Relaxed structures: R-3m CdCN2(11-20) on F-43m GaAs(110)

3 cells of CdCN2(11-20) on 4 of GaAs(110), with [1-102] along [1-1-1]; the film is strained by +3.0% and −1.8% in the plane and −0.6% along its normal. The learned potential PET-MAD placed the film on the substrate, for up to three pairs of terminations. DFT then relaxed up to 6 Å on each side of the interface, with the rest of the substrate held and the rest of the film rigid, and the same atoms of each slab alone.

The interface (48 As, 33 C, 33 Cd, 48 Ga and 66 N atoms), relaxed in r2SCAN+rVV10:
228
Lattice="7.9899 5.6497 0 -7.9899 5.6497 0 0 0 56" pbc="T T F"
As -0.008 1.229 7.106
As -4.003 6.878 7.106
As -0.008 6.878 7.106
As 3.987 6.878 7.106
Ga -2.005 2.421 7.775
Ga 1.99 2.421 7.775
Ga -2.005 8.071 7.775
Ga 1.99 8.071 7.775
Ga -0.001 0.015 9.26
Ga -3.996 5.665 9.26
Ga -0.001 5.665 9.26
Ga 3.994 5.665 9.26
As -5.995 4.246 9.36
As -2 4.246 9.36
As 1.995 4.246 9.36
As 5.99 4.246 9.36
As -0.001 1.387 11.325
As -3.996 7.037 11.325
As -0.001 7.037 11.325
As 3.994 7.037 11.325
Ga -1.998 2.811 11.357
Ga 1.997 2.811 11.357
Ga -1.998 8.46 11.357
Ga 1.997 8.46 11.357
Ga 0 0 13.339
As -5.992 4.237 13.339
As -1.998 4.237 13.339
As 1.998 4.237 13.339
As 5.992 4.237 13.339
Ga -3.995 5.65 13.339
Ga 0 5.65 13.339
Ga 3.995 5.65 13.339
As 0 1.412 15.336
Ga -1.998 2.825 15.336
Ga 1.998 2.825 15.336
As -3.995 7.062 15.336
As 0 7.062 15.336
As 3.995 7.062 15.336
Ga -1.998 8.475 15.336
Ga 1.997 8.475 15.336
Ga 0 0 17.334
As -5.992 4.237 17.334
As -1.998 4.237 17.334
As 1.998 4.237 17.334
As 5.992 4.237 17.334
Ga -3.995 5.65 17.334
Ga 0 5.65 17.334
Ga 3.995 5.65 17.334
As 0 1.412 19.331
Ga -1.998 2.825 19.331
Ga 1.998 2.825 19.331
As -3.995 7.062 19.331
As 0 7.062 19.331
As 3.995 7.062 19.331
Ga -1.998 8.475 19.331
Ga 1.997 8.475 19.331
Ga 0 0 21.329
As -5.992 4.237 21.329
As -1.998 4.237 21.329
As 1.998 4.237 21.329
As 5.992 4.237 21.329
Ga -3.995 5.65 21.329
Ga 0 5.65 21.329
Ga 3.995 5.65 21.329
As 0 1.412 23.326
Ga -1.998 2.825 23.326
Ga 1.998 2.825 23.326
As -3.995 7.062 23.326
As 0 7.062 23.326
As 3.995 7.062 23.326
Ga -1.998 8.475 23.326
Ga 1.997 8.475 23.326
As 5.989 4.235 25.313
As -5.989 4.251 25.302
As 2.001 4.283 25.284
Ga -3.968 5.646 25.324
Ga 7.979 5.642 25.309
Ga -0.037 5.652 25.336
Ga 4.017 5.67 25.339
As -2 4.202 25.353
Ga 2.005 2.783 27.179
Ga 1.995 8.431 27.237
As -0.001 1.444 27.274
As -3.972 7.088 27.312
As -0.036 7.089 27.337
Ga -2.005 8.536 27.344
Ga -1.995 2.894 27.445
As 4.004 7.077 27.359
As 1.981 4.096 29.183
Ga -4.083 5.505 29.152
Ga 0.025 5.548 29.231
Ga -7.801 5.652 29.204
As 6.029 4.401 29.27
Ga 3.89 5.598 29.319
As 1.986 9.689 29.265
As -2.014 4.168 29.536
N 0.414 0.969 30.959
N -4.39 6.129 31.073
N 0.8 6.358 31.078
C 2.009 6.484 31.112
N 3.255 6.589 31.075
Cd 0.828 3.175 31.285
Cd -4.429 3.342 31.285
C -3.279 6.492 31.495
C -0.613 0.626 31.602
Cd -1.821 9.059 31.587
N -2.19 6.858 31.85
N 6.43 5.818 32.155
Cd -5.871 6.187 32.933
C -1.858 3.405 33.012
N -0.687 3.781 32.965
N 2.006 9.531 33.037
N 2.242 2.866 33.092
N -3.029 3.037 33.068
C 3.366 3.366 33.145
Cd -0.507 6.186 33.087
C 0.859 9.091 33.138
N 4.471 3.884 33.205
Cd 4.583 6.263 33.151
N -0.269 8.631 33.239
N 0.583 0.961 34.765
Cd 0.732 3.315 34.844
N 0.943 5.715 34.809
N -4.381 5.825 34.813
C 2.057 6.226 34.813
N 3.175 6.74 34.831
C -0.57 0.541 34.908
Cd -4.553 3.482 34.859
C -3.227 6.249 34.872
N -2.079 6.678 34.917
Cd -1.908 9.063 34.88
N 6.283 5.765 35.033
N -3.066 2.945 36.602
N 2.26 2.945 36.602
C -1.927 3.395 36.602
C 3.4 3.395 36.602
N -0.787 3.845 36.602
N 4.54 3.845 36.602
Cd -5.922 6.22 36.602
Cd -0.595 6.22 36.602
Cd 4.732 6.22 36.602
N -0.403 8.595 36.602
C 0.737 9.044 36.602
N 1.876 9.494 36.602
C -0.595 0.57 38.357
N 0.544 1.02 38.357
Cd -4.59 3.395 38.357
Cd 0.737 3.395 38.357
N -4.398 5.77 38.358
N 0.929 5.77 38.358
N 6.255 5.77 38.358
C -3.258 6.22 38.357
C 2.068 6.22 38.357
N -2.119 6.669 38.357
N 3.208 6.669 38.357
Cd -1.927 9.045 38.357
N -3.066 2.945 40.113
N 2.26 2.945 40.113
C -1.927 3.395 40.113
C 3.4 3.395 40.113
N -0.787 3.845 40.113
N 4.54 3.845 40.113
Cd -5.922 6.22 40.113
Cd -0.595 6.22 40.113
Cd 4.732 6.22 40.113
N -0.403 8.595 40.113
C 0.737 9.044 40.113
N 1.876 9.494 40.113
C -0.595 0.57 41.869
N 0.544 1.02 41.868
Cd -4.59 3.395 41.868
Cd 0.737 3.395 41.868
N -4.398 5.77 41.869
N 0.929 5.77 41.869
N 6.255 5.77 41.869
C -3.258 6.22 41.869
C 2.068 6.22 41.869
N -2.119 6.669 41.868
N 3.208 6.669 41.868
Cd -1.927 9.045 41.868
N -3.066 2.945 43.624
N 2.26 2.945 43.624
C -1.927 3.395 43.624
C 3.4 3.395 43.624
N -0.787 3.845 43.624
N 4.54 3.845 43.624
Cd -5.922 6.22 43.624
Cd -0.595 6.22 43.624
Cd 4.732 6.22 43.624
N -0.403 8.595 43.624
C 0.737 9.044 43.624
N 1.876 9.494 43.624
Cd -4.588 3.395 45.323
Cd 0.738 3.394 45.323
Cd -1.925 9.044 45.323
C -0.595 0.569 45.378
N 0.542 1.035 45.385
N -4.396 5.754 45.385
N 0.931 5.754 45.385
N 6.257 5.754 45.385
C -3.258 6.218 45.378
C 2.068 6.218 45.378
N -2.121 6.685 45.385
N 3.205 6.685 45.385
N -3.015 2.848 47.04
N 2.312 2.848 47.04
N -0.828 3.942 47.046
N 4.499 3.942 47.046
N -0.352 8.498 47.04
N 1.835 9.592 47.046
C -1.921 3.394 47.054
C 3.406 3.394 47.054
C 0.742 9.044 47.054
Cd -5.917 6.22 47.256
Cd -0.591 6.22 47.256
Cd 4.736 6.22 47.256
Cd -4.584 3.393 48.648
Cd 0.743 3.393 48.648
Cd -1.92 9.043 48.648
C -0.59 0.568 48.877
N 0.432 1.251 48.868
N -4.276 5.535 48.869
N 1.051 5.535 48.869
N 6.378 5.535 48.869
C -3.253 6.217 48.877
C 2.073 6.217 48.877
N -2.231 6.9 48.868
N 3.095 6.9 48.868

The strained slab of R-3m CdCN2(11-20) alone (33 C, 33 Cd and 66 N atoms), relaxed in r2SCAN+rVV10:
132
Lattice="7.9899 5.6497 0 -7.9899 5.6497 0 0 0 30.72" pbc="T T F"
C -0.586 0.586 6.621
N 0.436 1.268 6.637
N -4.271 5.552 6.639
N 1.056 5.552 6.639
N 6.382 5.552 6.639
C -3.249 6.235 6.621
C 2.077 6.235 6.621
N -2.228 6.918 6.637
N 3.099 6.918 6.637
Cd -4.582 3.411 6.771
Cd 0.745 3.411 6.771
Cd -1.918 9.06 6.771
Cd -5.914 6.235 8.252
Cd -0.588 6.235 8.252
Cd 4.739 6.235 8.252
N -3.035 2.907 8.406
N 2.291 2.907 8.406
C -1.919 3.41 8.405
C 3.407 3.41 8.405
N -0.803 3.914 8.404
N 4.523 3.914 8.404
N -0.372 8.556 8.406
C 0.744 9.06 8.405
N 1.86 9.564 8.404
C -0.59 0.585 10.094
N 0.555 1.035 10.089
Cd -4.585 3.41 10.141
Cd 0.742 3.41 10.141
N -4.397 5.785 10.09
N 0.929 5.785 10.09
N 6.256 5.785 10.09
C -3.253 6.235 10.094
C 2.074 6.235 10.094
N -2.109 6.684 10.089
N 3.218 6.684 10.089
Cd -1.921 9.06 10.141
N -3.062 2.96 11.849
N 2.265 2.96 11.849
C -1.922 3.41 11.849
C 3.404 3.41 11.849
N -0.783 3.86 11.848
N 4.544 3.86 11.848
Cd -5.917 6.235 11.848
Cd -0.591 6.235 11.848
Cd 4.736 6.235 11.848
N -0.399 8.61 11.849
C 0.741 9.059 11.849
N 1.88 9.509 11.848
C -0.591 0.585 13.604
N 0.549 1.035 13.604
Cd -4.586 3.41 13.604
Cd 0.741 3.41 13.604
N -4.394 5.785 13.604
N 0.933 5.785 13.604
N 6.26 5.785 13.604
C -3.254 6.235 13.604
C 2.072 6.235 13.604
N -2.115 6.684 13.604
N 3.212 6.684 13.604
Cd -1.922 9.06 13.604
N -3.062 2.96 15.36
N 2.265 2.96 15.36
C -1.922 3.41 15.36
C 3.404 3.41 15.36
N -0.783 3.86 15.36
N 4.544 3.86 15.36
Cd -5.917 6.235 15.36
Cd -0.591 6.235 15.36
Cd 4.736 6.235 15.36
N -0.399 8.61 15.36
C 0.741 9.059 15.36
N 1.88 9.509 15.36
C -0.591 0.585 17.116
N 0.549 1.035 17.115
Cd -4.586 3.41 17.115
Cd 0.741 3.41 17.115
N -4.394 5.785 17.116
N 0.933 5.785 17.116
N 6.26 5.785 17.116
C -3.254 6.235 17.116
C 2.072 6.235 17.116
N -2.115 6.684 17.115
N 3.212 6.684 17.115
Cd -1.922 9.06 17.115
N -3.062 2.96 18.871
N 2.265 2.96 18.871
C -1.922 3.41 18.871
C 3.404 3.41 18.871
N -0.783 3.86 18.871
N 4.544 3.86 18.871
Cd -5.917 6.235 18.871
Cd -0.591 6.235 18.871
Cd 4.736 6.235 18.871
N -0.399 8.61 18.871
C 0.741 9.059 18.871
N 1.88 9.509 18.871
C -0.591 0.584 20.625
N 0.546 1.05 20.632
Cd -4.584 3.41 20.57
Cd 0.742 3.409 20.57
N -4.391 5.769 20.631
N 0.935 5.769 20.631
N 6.262 5.769 20.631
C -3.254 6.233 20.625
C 2.073 6.233 20.625
N -2.117 6.7 20.632
N 3.21 6.7 20.632
Cd -1.921 9.059 20.57
N -3.011 2.863 22.287
N 2.316 2.863 22.287
C -1.917 3.409 22.301
C 3.41 3.409 22.301
N -0.824 3.957 22.293
N 4.503 3.957 22.293
N -0.347 8.513 22.287
C 0.747 9.059 22.301
N 1.84 9.607 22.293
Cd -5.913 6.235 22.503
Cd -0.586 6.235 22.503
Cd 4.74 6.235 22.503
Cd -4.579 3.408 23.895
Cd 0.747 3.408 23.895
Cd -1.916 9.058 23.895
C -0.586 0.583 24.124
N 0.436 1.266 24.115
N -4.271 5.55 24.116
N 1.055 5.55 24.116
N 6.382 5.55 24.116
C -3.249 6.232 24.124
C 2.078 6.232 24.124
N -2.227 6.915 24.115
N 3.1 6.915 24.115
